Relaxed structures: P3221 SiO2(01-11) on F-43m BeS(110)

2 cells of SiO2(01-11) on 4 of BeS(110), with [2-1-10] along [001]; the film is strained by +0.6% and −0.2% in the plane and +0.1% along its normal. The learned potential PET-MAD placed the film on the substrate, for up to three pairs of terminations. DFT then relaxed up to 6 Å on each side of the interface, with the rest of the substrate held and the rest of the film rigid, and the same atoms of each slab alone.

The interface (44 Be, 72 O, 44 S and 36 Si atoms), relaxed in r2SCAN+rVV10:
196
Lattice="0 4.8647 0 -13.7595 0 0 0 0 51.2" pbc="T T F"
S -12.042 3.59 6.724
S -8.602 3.59 6.724
S -5.162 3.59 6.724
S -1.722 3.59 6.724
Be -10.322 4.526 7.215
Be -6.882 4.526 7.215
Be -3.442 4.526 7.215
Be -0.002 4.526 7.215
S -13.758 1.22 8.531
S -10.318 1.22 8.531
S -6.878 1.22 8.531
S -3.438 1.22 8.531
Be -12.037 2.434 8.474
Be -8.597 2.434 8.474
Be -5.158 2.434 8.474
Be -1.718 2.434 8.474
S -12.039 3.641 10.23
S -8.599 3.641 10.23
S -5.159 3.641 10.23
S -1.719 3.641 10.23
Be -10.319 4.861 10.26
Be -6.879 4.861 10.26
Be -3.439 4.861 10.26
Be 0.001 4.861 10.26
S -10.32 1.216 11.953
S -6.88 1.216 11.953
S -3.44 1.216 11.953
S 0 1.216 11.953
Be -12.04 2.432 11.953
Be -8.6 2.432 11.953
Be -5.16 2.432 11.953
Be -1.72 2.432 11.953
Be -10.32 0 13.673
Be -6.88 0 13.673
Be -3.44 0 13.673
Be 0 0 13.673
S -12.04 3.648 13.673
S -8.6 3.648 13.673
S -5.16 3.648 13.673
S -1.72 3.648 13.673
S -10.32 1.216 15.393
S -6.88 1.216 15.393
S -3.44 1.216 15.393
S 0 1.216 15.393
Be -12.04 2.432 15.393
Be -8.6 2.432 15.393
Be -5.16 2.432 15.393
Be -1.72 2.432 15.393
Be -10.32 0 17.113
Be -6.88 0 17.113
Be -3.44 0 17.113
Be 0 0 17.113
S -12.04 3.648 17.113
S -8.6 3.648 17.113
S -5.16 3.648 17.113
S -1.72 3.648 17.113
S -10.32 1.216 18.833
S -6.88 1.216 18.833
S -3.44 1.216 18.833
S 0 1.216 18.833
Be -12.04 2.432 18.833
Be -8.6 2.432 18.833
Be -5.16 2.432 18.833
Be -1.72 2.432 18.833
S -5.144 3.64 20.517
S -8.602 3.668 20.49
Be -6.868 4.853 20.504
Be -0.016 4.857 20.547
Be -10.315 0.009 20.562
S -12.047 3.649 20.604
S -1.723 3.63 20.581
Be -3.436 4.864 20.578
S -6.881 1.233 22.186
Be -5.134 2.395 22.221
Be -8.608 2.486 22.205
S -3.443 1.158 22.349
S -0.013 1.232 22.306
S -10.3 1.256 22.262
Be -12.003 2.388 22.309
Be -1.79 2.425 22.351
Be -6.857 4.533 23.476
Be -0.115 4.583 23.654
S -5.209 3.512 23.913
S -8.565 3.638 23.873
Be -9.868 0.306 24.098
S -1.746 3.552 24.118
S -12.002 3.798 24.079
Be -3.533 4.671 24.061
O -9.742 1.073 25.37
O -3.704 0.32 25.69
Si -12.031 3.54 26.218
O -1.255 0.709 26.567
Si -9.417 1.984 26.613
O -8.012 2.813 26.605
O -13.242 2.591 26.705
O -6.217 0.02 26.761
O -12.398 0.15 26.757
Si -4.912 0.957 26.756
O -5.396 2.468 26.763
O -10.614 3.093 26.796
Si -2.638 0.065 27.029
Si -13.589 1.114 27.228
Si -6.664 3.377 27.222
O -3.757 0.871 27.913
O -9.355 1.107 27.984
O -2.384 3.618 27.957
O -0.031 1.03 28.82
O -6.815 3.408 28.828
Si -9.441 1.054 29.584
Si -2.538 3.51 29.612
O -12.312 2.933 29.819
O -5.481 0.546 29.869
O -10.679 0.097 30.001
O -3.764 2.551 30.02
Si -13.608 2.014 30.089
Si -6.742 4.427 30.08
O -8.072 0.466 30.204
O -9.724 2.518 30.222
O -1.153 2.956 30.218
O -2.836 0.087 30.278
Si -4.111 1.062 30.547
Si -10.982 3.482 30.552
O -13.412 1.102 31.4
O -6.532 3.534 31.4
O -4.398 1.105 32.142
O -11.278 3.538 32.142
Si -13.676 1.067 32.995
Si -6.796 3.499 32.995
O -9.75 0.539 33.154
O -2.87 2.972 33.154
O -1.179 0.107 33.308
O -8.058 2.54 33.308
Si -4.16 2.037 33.434
Si -11.04 4.469 33.434
O -7.148 0.105 33.551
O -0.268 2.537 33.551
O -12.337 0.53 33.716
O -5.457 2.962 33.716
Si -8.405 1.07 33.869
Si -1.526 3.502 33.869
O -3.912 1.102 34.724
O -10.792 3.534 34.724
O -8.658 1.105 35.465
O -1.779 3.538 35.465
Si -4.176 1.067 36.319
Si -11.056 3.499 36.319
O -0.251 0.539 36.478
O -7.13 2.972 36.478
O -5.439 0.107 36.632
O -12.319 2.54 36.632
Si -8.42 2.037 36.757
Si -1.54 4.469 36.757
O -11.408 0.105 36.874
O -4.528 2.537 36.874
O -2.837 0.53 37.039
O -9.717 2.962 37.039
Si -12.666 1.07 37.192
Si -5.786 3.502 37.192
O -8.172 1.102 38.047
O -1.293 3.534 38.047
O -12.918 1.105 38.788
O -6.039 3.538 38.788
O -4.573 0.639 39.623
Si -8.49 1.046 39.624
O -11.453 3.071 39.623
Si -1.61 3.478 39.624
O -9.685 0.029 39.838
O -2.806 2.461 39.838
Si -12.606 2.04 40.043
Si -5.726 4.473 40.043
O -1.978 0.058 40.194
O -8.857 2.491 40.194
Si -3.247 1.051 40.478
Si -10.127 3.483 40.478
O -7.133 0.493 40.563
O -0.253 2.926 40.563
O -12.132 1.112 41.234
O -5.252 3.544 41.234
O -3.638 1.071 42.011
O -10.518 3.503 42.011
Si -7.41 0.838 42.511
Si -0.53 3.27 42.511
O -8.95 0.569 42.583
O -2.07 3.002 42.583
O -6.971 2.339 42.665
O -0.091 4.771 42.665
Si -12.574 0.899 42.794
Si -5.695 3.332 42.794
O -13.232 2.318 43.216
O -6.352 4.75 43.216
Si -3.131 1.923 43.367
Si -10.011 4.355 43.367
O -11.36 0.409 43.674
O -4.48 2.841 43.674
O -2.478 1.107 44.487
O -9.357 3.54 44.487

The strained slab of P3221 SiO2(01-11) alone (72 O and 36 Si atoms), relaxed in r2SCAN+rVV10:
108
Lattice="0 4.8647 0 -13.7595 0 0 0 0 32" pbc="T T F"
O -3.774 0.248 6.649
O -10.654 2.681 6.649
O -12.416 0.086 7.34
O -5.537 2.518 7.34
O -1.249 0.781 7.476
O -8.129 3.213 7.476
Si -4.894 1.059 7.591
Si -11.773 3.492 7.592
O -6.201 0.131 7.763
O -13.08 2.564 7.764
Si -2.693 0.221 7.92
Si -9.573 2.653 7.92
Si -13.517 1.041 8.063
Si -6.637 3.473 8.063
O -3.738 1.186 8.771
O -9.373 1.324 8.832
O -10.618 3.619 8.771
O -2.493 3.757 8.832
O -13.579 0.878 9.674
O -6.699 3.31 9.674
Si -9.398 1.098 10.464
Si -2.518 3.531 10.464
O -5.388 0.483 10.723
O -12.268 2.916 10.723
O -7.992 0.442 10.901
Si -13.544 1.949 10.908
O -1.112 2.875 10.901
Si -6.664 4.381 10.907
O -10.606 0.158 10.974
O -3.726 2.59 10.974
O -2.756 0.113 11.162
O -9.636 2.545 11.162
Si -4.052 1.069 11.424
Si -10.932 3.501 11.424
O -13.409 1.099 12.266
O -6.529 3.531 12.266
O -4.395 1.102 13.007
O -11.275 3.535 13.007
Si -13.673 1.064 13.861
Si -6.793 3.496 13.861
O -9.747 0.536 14.02
O -2.868 2.969 14.02
O -1.176 0.104 14.174
O -8.056 2.537 14.174
Si -4.157 2.034 14.299
Si -11.037 4.466 14.299
O -7.145 0.102 14.416
O -0.266 2.534 14.416
O -12.334 0.527 14.581
O -5.454 2.959 14.581
Si -8.403 1.067 14.734
Si -1.523 3.499 14.734
O -3.91 1.099 15.589
O -10.789 3.531 15.589
O -8.656 1.102 16.33
O -1.776 3.535 16.33
Si -4.173 1.064 17.184
Si -11.053 3.496 17.184
O -0.248 0.536 17.343
O -7.128 2.969 17.343
O -5.436 0.104 17.497
O -12.316 2.537 17.497
Si -8.417 2.034 17.622
Si -1.537 4.466 17.622
O -11.405 0.102 17.739
O -4.526 2.534 17.739
O -2.834 0.527 17.905
O -9.714 2.959 17.905
Si -12.663 1.067 18.057
Si -5.783 3.499 18.057
O -8.17 1.099 18.912
O -1.29 3.531 18.912
O -12.916 1.102 19.653
O -6.036 3.535 19.653
O -4.57 0.636 20.488
Si -8.487 1.043 20.489
O -11.45 3.068 20.488
Si -1.607 3.475 20.489
O -9.683 0.026 20.704
O -2.803 2.458 20.704
Si -12.603 2.037 20.908
Si -5.723 4.47 20.908
O -1.975 0.055 21.059
O -8.855 2.488 21.059
Si -3.244 1.048 21.343
Si -10.124 3.48 21.343
O -7.13 0.49 21.428
O -0.25 2.923 21.428
O -12.129 1.109 22.1
O -5.25 3.541 22.1
O -3.635 1.068 22.876
O -10.515 3.501 22.876
O -8.947 0.566 23.448
Si -7.407 0.835 23.376
O -2.067 2.999 23.448
Si -0.527 3.267 23.376
O -6.968 2.336 23.53
O -0.089 4.768 23.53
Si -12.572 0.896 23.659
Si -5.692 3.328 23.659
O -13.229 2.315 24.081
O -6.349 4.747 24.081
Si -3.128 1.92 24.232
Si -10.008 4.352 24.232
O -11.357 0.406 24.539
O -4.477 2.838 24.539
O -2.475 1.105 25.352
O -9.354 3.537 25.352
